Relaxed surfaces of TaNb38O40 (P1)

Miller indices refer to the conventional cell with roughly a = 9.4 Å, b = 10.3 Å, c = 10.3 Å, alpha = 80.4°, beta = 79.5°, gamma = 90.0°. A slab's termination, or an adsorbate's site, needn't be the most stable one. Unless it was free, the lattice is the bulk crystal's, which may come from another functional.

A (01-1) slab (76 Nb, 80 O and 2 Ta atoms), relaxed in r2SCAN with the first 55 atoms held:
158
Lattice="9.4539 0 0 -1.8863 15.6906 0 0 0 27.8469" pbc="T T F"
Nb 2.836 6.599 11.75
Nb 1.886 14.446 11.779
O 6.623 14.443 11.755
Nb -0.017 5.709 12.032
O 4.723 5.685 12.002
O 3.775 13.528 12.024
Nb 5.674 12.627 12.24
Nb 6.62 4.799 12.272
O 0.955 12.608 12.273
Nb 3.788 3.863 12.522
O 8.509 3.869 12.527
O 7.568 11.715 12.522
Nb 0.94 2.931 12.774
Nb 0.004 10.794 12.809
O 4.73 10.809 12.775
O 2.839 2.046 13.041
Nb 7.584 2.024 13.026
O 1.903 9.888 13.024
Nb 4.728 1.136 13.294
O -0.946 8.98 13.292
Nb 3.797 8.972 13.266
Nb 1.894 0.218 13.525
O 5.677 8.075 13.541
O 6.612 0.224 13.557
Nb 7.557 7.113 13.591
O 2.84 7.162 13.786
Nb 6.626 15.013 13.785
O -0.013 6.268 14.08
O -0.938 14.094 14.061
Nb 3.769 14.095 14.061
Nb 1.88 5.344 14.294
O 6.617 5.356 14.304
Nb 0.954 13.169 14.309
O 3.771 4.432 14.553
O 2.844 12.264 14.569
Nb 7.573 12.268 14.57
O 0.955 3.514 14.804
Nb 5.675 3.54 14.816
Nb 4.747 11.361 14.819
O 7.56 2.612 15.061
Nb 1.871 10.451 15.07
O 6.627 10.452 15.073
Nb 0 1.701 15.312
O 4.731 1.709 15.32
Nb -0.85 9.729 15.269
Nb 5.493 8.732 15.545
O 1.892 0.79 15.561
O 0.932 8.611 15.586
Nb 2.841 7.726 15.83
O 7.617 7.709 15.834
Nb 1.894 15.577 15.829
O 6.624 15.576 15.829
Ta 0.199 6.725 16.113
O 4.726 6.83 16.077
O 3.783 14.669 16.088
O 1.204 5.559 6.976
O 4.701 4.122 7.162
O 0.353 14.178 7.419
Nb 5.54 6.037 7.661
O 6.545 13.181 7.748
Nb 2.937 5.184 7.847
Nb 1.838 12.964 7.828
O 3.805 12.347 7.93
Nb 0.055 4.494 8.058
O 8.42 2.652 8.153
O 0.906 11.318 8.224
Nb 6.498 3.716 8.265
Nb 5.69 11.497 8.298
Nb 3.868 2.72 8.542
O 7.549 10.52 8.496
Nb 1.045 2.065 8.664
O 4.67 9.649 8.727
O 2.868 0.868 8.832
Nb -0.054 9.618 8.86
Nb 7.354 1.056 8.982
O 1.862 8.751 8.982
O 0.072 0.064 9.244
Nb 3.727 7.937 9.22
O 8.509 7.835 9.266
Ta 0.216 14.662 9.29
Nb 4.749 0.01 9.362
O 5.676 7.032 9.432
O 4.736 14.791 9.379
Nb 6.558 13.701 9.59
O 2.785 6.046 9.733
Nb 7.547 6.084 9.716
Nb 3.783 12.938 9.906
O -0.007 5.161 9.996
O -0.936 13.017 9.966
Nb 1.908 4.171 10.156
Nb 0.941 12.04 10.203
O 6.728 4.184 10.293
Nb 7.546 11.152 10.426
O 3.775 3.222 10.555
O 2.829 11.15 10.558
O 0.935 2.351 10.732
Nb 5.729 2.406 10.701
Nb 4.721 10.237 10.692
O 7.597 1.45 10.981
Nb 1.895 9.288 10.955
O 6.61 9.345 11.04
O 4.752 0.577 11.279
Nb -0.944 8.443 11.252
Nb 0.027 0.579 11.427
O 0.94 7.505 11.543
Nb 5.656 7.513 11.475
O 0.017 15.355 11.466
Nb 6.503 5.744 16.411
O 0.963 13.755 16.352
Nb 5.676 13.779 16.384
O 8.501 5.04 16.537
Nb 3.808 5.026 16.635
O 7.586 12.852 16.608
Nb 0.914 4.076 16.851
O 4.735 11.939 16.868
Nb 0.038 11.976 16.863
O 2.823 3.181 17.018
Nb 7.574 3.224 17.148
O 1.927 11.039 17.093
O -0.935 10.138 17.326
Nb 4.703 2.301 17.376
O 6.599 1.373 17.521
O 5.715 9.307 17.538
Nb 3.804 10.139 17.468
Nb 1.908 1.376 17.646
Nb 8.486 0.479 17.914
O 2.875 8.265 17.905
O -0.046 7.322 18.119
Nb 7.541 8.361 18.057
O -0.957 15.251 18.139
Nb 3.759 15.257 18.168
Nb 1.896 6.403 18.386
O 6.595 6.476 18.397
Nb 0.934 14.37 18.538
O 3.771 5.531 18.607
Nb 7.467 13.501 18.569
Nb 5.645 4.595 18.835
O 2.846 13.388 18.805
O 0.968 4.658 18.862
Nb 4.791 12.622 18.861
O 7.566 3.748 19.113
Nb 1.978 11.51 19.078
Nb 0.026 2.894 19.251
Nb -0.852 10.715 19.29
O 6.736 11.659 19.273
O 4.74 2.866 19.356
Nb 5.732 9.877 19.519
O 1.878 2.013 19.589
Nb 3.69 1.081 19.753
Nb 2.923 8.943 19.809
O 8.623 1.114 19.915
Nb -0.168 8.171 19.987
O 1.034 9.924 20.113
O 5.563 0.181 20.172
Nb 6.444 7.333 20.24
Nb 5.521 15.315 20.236
O 0.991 15.069 20.312
O 4.727 8.428 20.625

A (01-1) slab (76 Nb, 80 O and 2 Ta atoms), relaxed in r2SCAN with the first 61 atoms held:
158
Lattice="9.4539 0 0 -1.8863 15.6906 0 0 0 27.9076" pbc="T T F"
Nb 2.836 6.599 11.517
Nb 1.886 14.446 11.546
O 6.623 14.443 11.522
Nb -0.017 5.709 11.799
O 4.723 5.685 11.768
O 3.775 13.528 11.79
Nb 6.62 4.799 12.039
O 0.955 12.608 12.04
Nb 5.674 12.627 12.007
Nb 3.788 3.863 12.289
O 8.509 3.869 12.293
O 7.568 11.715 12.289
Nb 0.94 2.931 12.541
O 4.73 10.809 12.542
Nb 0.004 10.794 12.576
O 2.839 2.046 12.808
Nb 7.584 2.024 12.792
O 1.903 9.888 12.791
Nb 3.797 8.972 13.032
Nb 4.728 1.136 13.061
O -0.946 8.98 13.059
Nb 1.894 0.218 13.292
O 6.612 0.224 13.324
O 5.677 8.075 13.307
Nb 7.557 7.113 13.357
O 2.84 7.162 13.553
Nb 6.626 15.013 13.552
O -0.013 6.268 13.847
O -0.938 14.094 13.828
Nb 3.769 14.095 13.827
Nb 1.88 5.344 14.061
O 6.617 5.356 14.07
Nb 0.954 13.169 14.076
O 3.771 4.432 14.32
O 2.844 12.264 14.336
Nb 7.573 12.268 14.337
O 0.955 3.514 14.571
Nb 5.675 3.54 14.582
Nb 4.747 11.361 14.586
O 7.56 2.612 14.827
Nb 1.871 10.451 14.837
O 6.627 10.452 14.839
Nb -0.85 9.729 15.036
Nb 0 1.701 15.079
O 4.731 1.709 15.087
O 1.892 0.79 15.328
Nb 5.493 8.732 15.312
O 0.932 8.611 15.353
Nb 2.841 7.726 15.597
O 7.617 7.709 15.601
Nb 1.894 15.577 15.595
O 6.624 15.576 15.596
O 4.726 6.83 15.844
Ta 0.199 6.725 15.879
O 3.783 14.669 15.855
O 0.949 13.752 16.103
Nb 5.675 13.762 16.112
Nb 6.513 5.743 16.153
O 8.51 5.04 16.344
Nb 3.809 5.001 16.357
O 7.571 12.857 16.372
O 4.987 3.71 7.155
O 8.512 2.465 7.452
Nb 2.348 4.632 7.515
O 6.564 13.154 7.527
Nb 1.908 12.845 7.589
O 3.839 12.419 7.718
Nb -0.054 4.365 7.927
O 0.812 11.311 7.918
Nb 6.661 3.497 8.076
Nb 5.723 11.471 8.089
Nb 3.878 2.598 8.349
O 7.544 10.503 8.274
Nb 0.946 2.026 8.459
O 4.672 9.638 8.505
Nb -0.06 9.6 8.623
O 2.796 0.846 8.664
O 1.863 8.738 8.746
Nb 7.562 1.091 8.759
O -1.696 15.614 8.938
O 8.471 7.847 9.021
Nb 4.803 0.035 9.086
Nb 3.754 7.913 9.086
Ta 0.353 14.611 9.105
O 4.771 14.818 9.142
O 5.639 6.979 9.258
O 2.844 6.021 9.414
Nb 6.585 13.7 9.364
Nb 7.475 6.153 9.533
O -0.902 13.017 9.722
Nb 3.796 12.958 9.705
O -0.043 5.17 9.796
Nb 1.898 4.219 9.996
O 6.591 4.276 10
Nb 0.957 12.011 9.951
Nb 7.553 11.154 10.205
O 3.78 3.262 10.283
O 2.839 11.145 10.338
O 1.015 2.337 10.547
Nb 5.749 2.404 10.47
Nb 4.72 10.227 10.453
Nb 1.903 9.282 10.698
O 7.583 1.423 10.808
O 6.614 9.354 10.83
O 4.769 0.581 11.039
Nb -0.952 8.419 11.019
Nb 0.038 0.568 11.14
Nb 5.641 7.511 11.24
O 0.944 7.511 11.315
O 0 15.352 11.286
Nb 0.927 4.077 16.618
O 4.706 11.933 16.6
Nb -0.019 11.998 16.644
O 2.833 3.183 16.803
O 1.913 11.032 16.845
Nb 7.594 3.209 16.886
O -0.962 10.142 17.097
Nb 4.716 2.292 17.15
Nb 3.791 10.086 17.198
O 6.613 1.361 17.298
O 5.723 9.287 17.307
Nb 1.914 1.37 17.432
O 2.728 8.339 17.588
Nb 8.503 0.47 17.663
Nb 7.555 8.367 17.837
O -0.009 7.367 17.86
O -0.952 15.229 17.909
Nb 3.786 15.261 17.967
O 6.705 6.466 18.12
Nb 1.859 6.436 18.17
Nb 0.946 14.373 18.303
O 3.752 5.51 18.424
Nb 4.726 12.484 18.526
Nb 7.416 13.517 18.544
Nb 5.732 4.614 18.627
O 0.946 4.679 18.622
O 2.858 13.386 18.557
Nb 1.901 11.542 18.776
O 7.582 3.758 18.862
Nb 0.047 2.902 19.012
O 4.772 2.878 19.118
Nb -0.935 10.648 19.071
O 6.628 11.598 19.108
Nb 5.626 9.762 19.334
O 1.9 2.007 19.36
Nb 3.767 1.066 19.53
O 8.535 1.209 19.634
Nb 2.959 8.843 19.607
O 1.012 9.914 19.73
Nb -0.079 8.075 19.813
O 5.627 0.184 19.934
Nb 6.507 7.272 20.039
Nb 5.699 15.264 20.029
O 1.016 15.053 20.067
Nb 3.903 6.51 20.183
O 7.1 14.015 20.43
O 4.746 8.402 20.716
O 8.265 7.018 20.936

A (001) slab (76 Nb, 80 O and 2 Ta atoms), relaxed in r2SCAN with the first 93 atoms held:
158
Lattice="9.4539 0 0 -0.0025 10.3465 0 0 0 34.9552" pbc="T T F"
O 1.884 5.172 11.692
Nb 6.611 10.335 11.692
Nb 3.761 0.854 12.043
O 8.501 0.853 12.082
Nb 3.778 6.033 12.081
O 8.509 6.032 12.07
Nb 0.944 1.707 12.44
O 5.67 6.893 12.471
O 2.833 2.585 12.838
Nb 7.566 2.587 12.846
O 2.834 7.76 12.843
Nb 7.558 7.759 12.843
Nb 4.718 3.465 13.247
O 9.447 8.623 13.223
Nb 1.908 4.324 13.634
O 6.617 4.317 13.608
Nb 1.886 9.485 13.605
O 6.613 9.487 13.619
O 3.784 0.001 13.983
Nb 8.505 5.179 13.994
O 0.94 0.862 14.375
Nb 5.667 0.87 14.4
O 0.936 6.048 14.375
Nb 5.672 6.032 14.403
O 7.57 1.727 14.771
Nb 2.836 6.887 14.775
Nb 0.014 2.595 15.149
Nb 9.433 7.769 15.15
O 4.725 2.594 15.164
O 4.726 7.771 15.15
O 1.894 3.447 15.549
Nb 6.618 8.64 15.551
Nb 3.771 4.394 15.735
O 8.513 4.318 15.923
Nb 3.783 9.5 15.925
O 8.508 9.502 15.929
Nb 0.96 0.011 16.313
O 5.658 5.158 16.34
O 2.84 0.872 16.699
Nb 7.537 0.871 16.702
O 2.833 6.028 16.701
Nb 7.55 6.041 16.681
Nb 4.817 1.553 17.01
O 9.439 6.904 17.08
Nb 1.706 2.497 17.435
O 6.598 2.616 17.48
Nb 1.884 7.735 17.488
O 6.619 7.771 17.475
O 3.83 3.468 17.866
Nb 8.508 3.452 17.858
O 3.778 8.617 17.854
O 0.939 4.299 18.241
O 0.94 9.476 18.238
Nb 5.668 9.509 18.221
Ta 5.866 4.403 18.28
O 7.567 10.343 18.635
Nb 2.726 5.334 18.697
Nb 0.009 0.856 19.035
O 4.72 0.866 19.009
Nb 0.022 6.035 19.014
O 4.722 5.997 18.999
O 1.889 1.721 19.396
Nb 6.6 6.888 19.4
O 8.507 2.581 19.791
Nb 3.779 7.735 19.78
O 8.496 7.748 19.787
Nb 3.77 2.493 19.972
O 5.654 3.456 20.135
Nb 0.935 8.605 20.162
O 2.829 4.301 20.546
Nb 7.546 4.304 20.562
O 2.831 9.462 20.559
Nb 7.583 9.481 20.567
Nb 4.717 0.008 20.935
O 9.437 5.171 20.945
Nb 1.887 0.858 21.318
O 6.616 0.851 21.334
Nb 1.888 6.024 21.313
O 6.622 6.037 21.338
Nb 8.502 1.713 21.717
O 3.773 6.895 21.717
O 0.936 2.577 22.107
Nb 5.65 2.578 22.068
O 0.944 7.756 22.095
Nb 5.667 7.757 22.106
Nb 2.833 3.431 22.465
O 7.559 8.616 22.496
Nb 0.001 4.311 22.871
O 4.722 4.309 22.863
O 4.723 9.483 22.868
Nb 9.447 9.483 22.868
O 1.884 0 23.248
Nb 6.607 5.189 23.272
O 4.699 6.259 7.618
Nb 0.287 6.48 7.559
O 8.3 2.998 7.787
O 2.055 7.091 7.817
O 1.928 2.073 8.017
Nb 6.633 1.913 8.05
O 8.374 7.782 8.21
Ta 3.786 2.684 8.415
Nb 0.659 3.872 8.388
Nb 3.891 7.872 8.36
O 5.688 8.733 8.674
O 2.786 4.395 8.802
O 2.828 9.568 9.024
Nb 7.494 4.283 9.144
Nb 7.561 9.456 9.065
Nb 4.696 5.267 9.268
O 9.416 10.329 9.375
Nb 1.906 6.088 9.706
O 6.614 6.063 9.748
Nb 1.763 0.768 9.781
O 6.617 0.867 9.786
O 3.732 1.721 10.123
Nb 8.538 6.879 10.098
Nb 5.634 2.615 10.511
Nb 5.667 7.792 10.514
O 0.943 2.541 10.566
O 0.954 7.754 10.614
Nb 2.831 8.666 10.897
O 7.535 3.472 10.986
Nb 0.041 4.275 11.23
O 4.726 4.322 11.322
O 4.722 9.485 11.35
Nb 9.424 9.495 11.278
O 8.508 0.865 23.614
O 8.494 6.043 23.596
Nb 3.761 0.809 23.664
Nb 3.831 6.061 23.686
O 5.702 1.678 23.929
Nb 0.915 6.924 24.041
O 2.727 2.509 24.325
O 2.822 7.746 24.443
Nb 7.547 2.581 24.456
Nb 7.587 7.746 24.474
O 0 3.454 24.779
Nb 4.715 8.571 24.892
Nb 1.914 4.258 25.168
O 6.693 4.32 25.181
Nb 1.754 9.36 25.322
O 6.637 9.515 25.31
Nb 8.502 0.084 25.462
O 3.742 5.192 25.602
Nb 5.632 0.951 25.846
O 0.933 5.873 25.878
Nb 5.68 6.063 25.971
O 0.991 0.797 26.115
Nb 2.958 1.737 26.241
O 7.518 6.869 26.373
Nb 0.022 7.445 26.544
Nb 9.372 2.51 26.583
O 4.816 7.677 26.599
Nb 6.488 3.242 26.932
O 1.455 8.589 27.114
Nb 3.883 3.946 27.208
O 4.734 2.009 27.454
O 8.251 3.401 27.839

A (111) slab (76 Nb, 80 O and 2 Ta atoms), relaxed in r2SCAN with the first 60 atoms held:
158
Lattice="12.6768 0 0 5.6267 12.1148 0 0 0 27.4274" pbc="T T F"
O 5.625 7.707 11.381
Nb 4.207 3.18 11.616
O 10.561 3.2 11.624
O 13.365 9.25 11.636
Nb 7.033 9.265 11.619
Nb 11.966 4.761 11.901
O 8.44 10.81 11.875
Nb 4.224 0.242 12.135
O 10.556 0.27 12.105
Nb 7.043 6.311 12.107
O 13.37 6.315 12.123
Nb 14.844 7.838 12.17
O 5.627 1.802 12.375
O 13.367 3.345 12.608
Nb 7.04 3.364 12.594
Nb 9.859 9.418 12.617
O 16.181 9.421 12.607
Nb 17.585 10.974 12.848
O 8.444 4.924 12.866
O 0.692 0.41 13.096
Nb 7.02 0.387 13.107
O 3.508 6.48 13.09
Nb 9.867 6.466 13.112
Nb 2.108 1.953 13.337
O 11.26 8.026 13.353
Nb 12.523 9.721 13.517
O 3.513 3.514 13.585
Nb 9.855 3.532 13.592
O 6.333 9.593 13.585
O 14.069 11.132 13.835
Nb 4.903 5.094 13.854
O 3.511 0.567 14.096
Nb 9.851 0.567 14.08
Nb 12.526 6.48 14.05
O 6.335 6.635 14.074
O 11.256 2.135 14.328
Nb 7.731 8.195 14.332
O 14.05 8.203 14.378
O 6.331 3.697 14.562
Nb 12.663 3.702 14.571
O 9.134 9.749 14.581
Nb 15.619 9.902 14.586
O 14.072 5.252 14.815
Nb 10.564 11.287 14.809
Nb 12.659 0.738 15.06
O 6.328 0.753 15.071
Nb 15.62 6.662 15.12
O 9.135 6.794 15.066
Nb 7.728 2.318 15.33
O 4.203 8.359 15.298
Nb 2.816 3.88 15.546
Nb 5.6 9.917 15.538
O 9.151 3.865 15.558
O 11.977 9.886 15.566
Nb 10.561 5.422 15.808
O 7.018 11.461 15.794
O 9.147 0.92 16.044
Nb 5.606 6.968 16.035
O 11.982 6.984 16.041
Nb 2.796 0.906 16.065
O 8.16 7.08 6.871
O 7.41 0.701 7.517
Nb 11.181 1.25 7.496
O 12.18 2.899 7.514
O 10.156 9.941 7.595
O 14.92 8.464 7.824
Nb 8.6 8.682 7.85
Nb 6.06 2.064 8.093
O 7.331 3.958 8.115
Nb 13.712 4.046 8.104
O 14.906 5.633 8.202
Nb 8.646 5.768 8.206
O 17.589 11.667 8.178
Nb 11.324 11.644 8.295
Nb 8.841 2.373 8.477
Nb 3.567 7.252 8.564
O 2.214 2.635 8.742
O 4.976 8.762 8.732
O 9.932 4.192 8.819
Nb 11.202 8.697 8.841
Nb 6.285 10.367 8.971
O 4.988 5.76 9.211
Nb 11.227 5.826 9.244
O 7.706 11.895 9.182
Nb 13.902 11.959 9.203
O 12.688 7.343 9.286
Nb 3.511 1.225 9.478
Nb 11.358 2.881 9.602
Nb 14.172 8.894 9.563
O 4.973 2.83 9.665
O 7.733 8.982 9.678
O 15.438 10.544 9.834
Ta 6.301 4.435 9.995
O 7.727 5.94 10.109
Nb 14.112 5.966 10.098
Nb 16.829 12.112 10.09
O 10.444 11.853 10.176
Nb 9.128 7.497 10.273
O 12.686 1.492 10.503
Nb 14.082 3.042 10.639
Nb 16.886 9.092 10.592
O 7.744 3.126 10.702
O 10.549 9.056 10.705
O 2.816 4.593 10.949
Nb 11.985 10.623 10.87
Nb 1.393 0.045 11.099
O 10.533 6.131 11.146
Nb 4.238 6.157 11.108
O 7.739 0.094 11.169
Nb 9.126 1.704 11.311
O 4.218 2.448 16.254
O 14.688 10.059 16.443
O 11.945 3.988 16.499
Ta 13.261 8.522 16.538
Nb 5.612 4.003 16.551
Nb 8.432 10.107 16.582
O 7.02 5.578 16.725
Nb 16.092 11.622 16.797
O 11.895 1.082 16.948
Nb 8.446 7.126 17.045
O 14.663 7.055 16.951
Nb 5.629 1.101 17.096
Nb 13.349 2.6 17.321
O 9.838 8.672 17.298
O 2.154 4.111 17.535
O 4.979 10.41 17.5
Nb 8.375 4.208 17.602
Nb 11.204 10.265 17.581
Nb 3.529 5.735 17.773
O 12.683 11.773 17.852
O 2.087 1.2 17.992
O 4.913 7.324 18.03
Nb 8.332 1.302 18.143
Nb 11.12 7.194 18.162
Nb 6.331 8.972 18.228
O 9.824 2.857 18.398
Nb 11.291 4.337 18.38
O 4.876 4.382 18.447
Nb 14.151 10.338 18.425
O 7.73 10.424 18.475
Nb 9.212 11.914 18.729
Nb 11.29 1.453 18.83
O 4.864 1.446 18.949
O 7.571 7.544 18.932
Nb 14.082 7.52 18.932
O 12.613 5.907 19.046
Nb 6.286 2.953 19.129
Nb 13.906 4.324 19.313
O 10.485 10.641 19.357
Nb 16.732 10.594 19.352
O 7.633 4.526 19.501
Nb 8.816 6.21 19.564
Nb 3.863 8.035 19.617
Nb 1.18 1.434 19.762
O 7.604 1.692 19.866
O 10.363 7.249 19.992
O 14.952 9.299 20.02
O 12.263 0.204 20.076

A (-111) slab (76 Nb, 80 O and 2 Ta atoms), relaxed in r2SCAN with the first 57 atoms held:
158
Lattice="13.3577 0 0 5.3406 12.9559 0 0 0 26.2363" pbc="T T F"
O 8.014 4.968 11.163
Nb 10.699 11.414 11.165
Nb 10.021 0.676 11.349
Nb 3.309 0.678 11.371
O 6.016 7.171 11.378
O 12.683 7.167 11.373
Nb 1.324 2.878 11.587
Nb 5.944 5.072 11.616
O 3.999 9.359 11.594
Nb 12.682 5.098 11.813
O 8.69 11.565 11.811
O 15.351 11.571 11.81
O 8.024 0.811 12.023
Nb 10.682 7.305 12.033
Nb 8.704 9.492 12.242
Nb 15.352 9.504 12.245
O 12.677 3.029 12.256
O 6.026 3.052 12.273
Nb 6.67 11.723 12.441
O 4.013 5.235 12.465
Nb 6.017 0.974 12.677
Nb 12.695 0.953 12.666
O 8.682 7.438 12.684
O 15.344 7.439 12.676
Nb 10.667 3.193 12.909
O 13.357 9.642 12.903
Nb 8.883 5.367 13.052
Nb 15.371 5.371 13.122
O 18.031 11.838 13.12
O 11.362 11.859 13.116
O 4.005 1.085 13.328
Nb 6.684 7.777 13.295
O 1.993 3.295 13.552
O 8.65 3.32 13.559
Nb 4.665 9.765 13.562
Nb 11.358 9.795 13.562
O 6.681 5.453 13.784
O 13.358 5.506 13.771
Nb 16.03 11.979 13.771
Nb 1.999 1.218 13.975
Nb 8.691 1.245 13.979
O 4.681 7.705 13.989
O 11.371 7.722 13.997
O 9.353 9.922 14.212
Ta 6.676 3.222 14.251
Nb 11.344 5.647 14.418
O 7.335 12.108 14.416
O 14.027 12.131 14.415
Nb 4.476 5.665 14.486
O 13.36 1.369 14.637
Nb 16.038 7.82 14.636
O 4.704 3.584 14.846
O 11.368 3.578 14.862
Nb 7.341 10.035 14.864
Nb 14.022 10.063 14.874
O 9.345 5.783 15.075
Nb 12.026 12.238 15.092
O 10.754 2.166 7.367
O 6.503 10.127 7.446
O 4.869 5.88 7.509
Nb 13.644 12.314 7.555
O 15.841 8.526 7.83
O 13.935 10.487 7.886
Nb 11.294 4.214 8.013
O 6.544 0.094 8.083
Nb 12.631 2.107 8.099
Nb 4.354 4.143 8.063
O 18.293 12.888 8.153
Nb 9.301 6.388 8.322
O 4.62 2.118 8.352
Nb 10.743 0.141 8.516
O 7.294 6.525 8.475
Nb 13.995 8.513 8.46
Nb 7.243 8.636 8.469
O 2.509 4.321 8.621
Ta 5.249 10.861 8.676
O 13.984 6.536 8.799
Nb 4.653 0.139 8.937
Nb 9.484 2.421 9.005
O 11.971 8.791 9.002
O 16.596 11.076 9.101
O 10.039 11.05 9.214
Nb 7.406 4.558 9.283
Nb 13.961 4.554 9.254
Nb 5.303 6.624 9.312
O 2.656 0.263 9.459
O 7.391 2.488 9.538
Nb 16.653 8.956 9.515
O 13.953 2.463 9.647
Nb 10.054 9.051 9.59
O 11.973 4.843 9.843
Nb 14.627 11.099 9.832
Nb 7.382 0.387 9.971
O 3.328 6.874 10.031
O 10.057 6.929 10.086
Nb 0.689 0.437 10.151
Nb 5.337 2.654 10.215
O 8.025 9.102 10.289
Nb 3.369 4.802 10.501
Nb 10.018 4.834 10.497
O 5.975 11.3 10.493
O 12.687 11.285 10.598
Nb 14.672 7.033 10.698
O 12.052 0.495 10.813
Nb 5.95 9.171 10.844
Nb 12.681 9.198 10.919
O 3.343 2.747 11.001
O 10.005 2.765 10.973
O 7.373 7.972 15.244
O 14.023 8.002 15.248
Nb 4.656 1.51 15.302
Nb 11.417 1.523 15.35
Nb 2.691 3.68 15.537
O 5.346 10.231 15.466
O 10.014 12.391 15.698
O 16.767 12.393 15.655
Nb 14.003 5.932 15.77
O 9.368 1.587 15.958
Nb 7.415 5.964 15.96
Nb 12.043 8.147 16
O 7.33 3.845 16.136
O 14.015 3.854 16.195
Nb 10.085 10.338 16.226
Nb 16.715 10.344 16.217
O 5.341 6.05 16.378
Nb 8.08 12.646 16.511
Nb 7.276 1.755 16.609
O 16.619 8.275 16.656
Nb 0.757 1.808 16.751
Nb 12.001 4.015 16.763
O 10.02 8.245 16.751
O 14.706 10.494 16.816
Nb 3.362 6.135 17.026
Nb 10.103 6.155 17.015
O 12.703 12.691 16.983
O 5.401 1.924 17.227
Nb 7.989 8.345 17.187
O 6.079 12.618 17.239
O 3.382 4.176 17.439
Nb 6.007 10.517 17.371
Nb 12.62 10.696 17.423
Nb 17.415 12.718 17.536
O 10.101 4.049 17.638
O 14.775 6.25 17.709
Nb 10.153 1.979 17.764
Nb 3.379 2.104 17.82
O 12.721 8.652 17.937
Nb 8.085 4.393 17.997
O 10.796 10.736 17.982
O 3.384 0.163 18.214
Nb 6.13 6.592 18.233
Nb 12.955 6.757 18.16
O 1.505 2.24 18.439
Nb 4.106 8.951 18.381
O 6.277 8.704 18.463
Nb 15.471 11.076 18.566
O 10.421 0.151 18.705
O 6.78 5.087 19.241

A (1-10) slab (76 Nb, 80 O and 2 Ta atoms), relaxed in r2SCAN with the first 73 atoms held:
158
Lattice="10.346 0 0 -3.4494 13.5823 0 0 0 29.6451" pbc="T T F"
Nb 0.003 11.185 11.732
O 1.726 4.395 11.753
O 0.86 1.529 12
O 6.02 1.523 12.009
Nb -0.856 8.305 12.025
Nb 4.307 8.316 12.002
O 6.909 12.257 12.242
Nb 8.635 5.497 12.289
Nb 2.582 2.623 12.532
Nb 7.761 2.609 12.536
O 0.864 9.427 12.535
O 6.034 9.405 12.543
O 5.164 6.561 12.799
Nb 3.463 13.359 12.803
O -0.864 3.722 13.084
O 4.312 3.72 13.08
Nb -2.583 10.507 13.079
Nb 2.59 10.508 13.083
O 3.455 0.881 13.356
Nb 1.71 7.667 13.356
Nb 0.855 4.83 13.634
Nb 6.039 4.821 13.626
O -0.855 11.61 13.621
O 4.314 11.598 13.621
Nb -0.014 1.944 13.869
O -1.727 8.768 13.89
Nb 6.036 12.71 14.129
O 2.592 5.915 14.151
O 7.761 5.915 14.158
Nb 0.865 12.712 14.158
O 6.894 3.05 14.417
Nb 5.17 9.834 14.428
Nb -0.786 6.976 14.501
O 0.872 0.212 14.698
O 6.041 0.213 14.687
Nb 4.336 6.987 14.696
Nb 3.458 4.161 14.959
O 1.732 10.961 14.96
Nb 2.604 1.297 15.247
Nb 7.773 1.294 15.217
O 0.853 8.106 15.231
O 6.043 8.098 15.232
O -0.019 5.276 15.521
Nb -1.701 12.044 15.507
Nb 7.678 9.369 15.69
O 4.324 2.41 15.767
O 9.493 2.393 15.759
Nb 2.567 9.202 15.776
Nb 6.724 6.244 15.974
O 5.178 13.122 16.023
Nb 0.861 3.514 16.297
Nb 6.054 3.503 16.304
O -0.863 10.29 16.303
O 4.301 10.289 16.298
Nb 5.174 0.652 16.568
O -1.701 7.396 16.593
O 3.445 7.441 16.569
O 2.602 4.589 16.841
O 7.782 4.617 16.839
Nb 0.855 11.386 16.839
Nb 6.041 11.365 16.842
O 1.726 1.759 17.108
Nb 0.167 8.655 17.157
Nb 4.332 5.685 17.358
O -2.59 12.484 17.379
O 2.582 12.479 17.371
Ta -0.772 5.503 17.456
Nb 8.605 2.837 17.632
O 6.902 9.62 17.64
Nb 2.578 0.005 17.918
O 0.829 6.779 17.895
O 6.045 6.779 17.906
Nb 4.304 13.577 17.892
O 8.341 0.298 7.448
Nb 7.129 1.931 7.8
Nb 2.756 13.004 7.914
O 3.549 3.451 8.104
O 3.151 8.29 8.08
O 2.664 0.747 8.33
Nb 1.959 10.023 8.302
Nb 1.136 7.362 8.506
Nb 4.261 1.76 8.725
Nb 0.038 4.587 8.711
O -1.657 11.267 8.653
Nb 9.382 1.708 8.844
O 7.819 8.565 8.916
Nb 4.998 12.644 9.093
O 0.89 2.81 9.173
O 6.94 5.556 9.235
O 6.095 2.767 9.33
Nb -0.923 9.565 9.291
Nb 4.257 9.658 9.393
O -3.267 13.485 9.619
O 1.69 13.497 9.585
Nb 2.615 3.971 9.718
Nb 3.429 6.937 9.679
O 6.029 10.809 9.745
Nb 7.749 3.928 9.853
O 0.895 10.662 9.897
Nb 1.933 1.163 10.059
O 0.026 7.829 10.146
O 4.302 5.087 10.322
Ta -2.461 11.643 10.333
O -0.862 5.039 10.429
Nb 2.592 11.785 10.377
Nb 6.936 8.987 10.588
O 8.733 2.233 10.754
Nb 0.897 6.094 10.919
Nb 6.075 6.087 10.886
O -0.886 12.919 10.93
O 4.301 12.892 10.998
Nb 5.167 3.297 11.17
O 3.528 10.128 11.289
Nb 4.283 0.452 11.431
O 2.599 7.184 11.549
O 7.759 7.229 11.47
Nb 9.455 0.457 11.569
O 5.209 3.911 18.168
Nb 3.441 10.773 18.197
O 4.372 1.11 18.432
O 9.508 1.069 18.354
Nb 2.558 7.856 18.444
Nb 7.682 7.893 18.673
O 0.044 11.832 18.703
Nb 1.747 5.077 18.765
O 4.291 8.97 18.891
Nb 0.898 2.122 19.032
Nb 6.184 2.144 19.007
O -0.819 8.944 18.991
O 8.629 6.067 19.221
Nb 6.917 12.964 19.291
O 7.814 3.226 19.519
O 2.602 3.319 19.511
Nb 0.907 10.079 19.487
Nb 6.001 10.043 19.566
O 6.92 0.412 19.764
Nb 4.335 4.413 19.931
Nb 5.11 7.274 19.861
Nb -0.825 4.344 20.019
O 2.585 11.191 20.02
O -2.607 11.159 20.093
Nb 3.355 1.54 20.161
O 1.725 8.406 20.307
Nb 4.293 12.239 20.427
Nb -0.958 12.31 20.426
O 0.865 5.484 20.626
O 5.909 5.443 20.655
Nb -1.875 9.368 20.737
O 0.003 2.708 20.924
Nb 7.553 6.495 20.937
Nb 2.432 6.703 20.967
O 5.964 13.321 21.146
Nb 0.615 0.921 21.405
O 5.094 10.571 21.405
O 2.618 0.341 21.7
O 4.13 7.583 21.754
Nb 5.717 8.767 21.93
O 7.698 8.148 22.223
